Relaxed crystal structures

BaSr2MgSi2O8 (P-3m1), relaxed in r2SCAN:
{"group": "P-3m1", "cell": {"a": 5.495, "c": 7.02}, "sites": [["Ba", "1a", 0, 0, 0], ["Sr", "2d", "1/3", "2/3", 0.3381], ["Mg", "1b", 0, 0, 0.5], ["Si", "2d", "1/3", "2/3", 0.7706], ["O", "2d", "1/3", "2/3", 0.9988], ["O", "6i", 0.1751, 0.8249, 0.6771]]}

Sr3Ge2B6O16 (P-1), relaxed in r2SCAN:
{"group": "P-1", "cell": {"a": 5.005, "b": 7.343, "c": 8.483, "alpha": 76.49, "beta": 77.2, "gamma": 89.74}, "sites": [["Sr", "1a", 0, 0, 0], ["Sr", "2i", 0.0967, 0.593, 0.7575], ["Ge", "2i", 0.2991, 0.1856, 0.553], ["B", "2i", 0.2707, 0.7422, 0.3042], ["B", "2i", 0.46, 0.3117, 0.9606], ["B", "2i", 0.4611, 0.0903, 0.2409], ["O", "2i", 0.0293, 0.3074, 0.6406], ["O", "2i", 0.1869, 0.3216, 0.9883], ["O", "2i", 0.266, 0.1827, 0.3535], ["O", "2i", 0.2935, 0.9639, 0.6885], ["O", "2i", 0.3312, 0.9347, 0.2043], ["O", "2i", 0.3748, 0.6112, 0.1974], ["O", "2i", 0.3871, 0.704, 0.454], ["O", "2i", 0.409, 0.7719, 0.9147]]}

KSr2ScSi2O8 (P-3m1), relaxed in r2SCAN:
{"group": "P-3m1", "cell": {"a": 5.573, "c": 7.032}, "sites": [["K", "1a", 0, 0, 0], ["Sr", "2d", "1/3", "2/3", 0.3206], ["Sc", "1b", 0, 0, 0.5], ["Si", "2d", "1/3", "2/3", 0.7673], ["O", "2d", "1/3", "2/3", 0.9917], ["O", "6i", 0.1776, 0.8224, 0.6698]]}
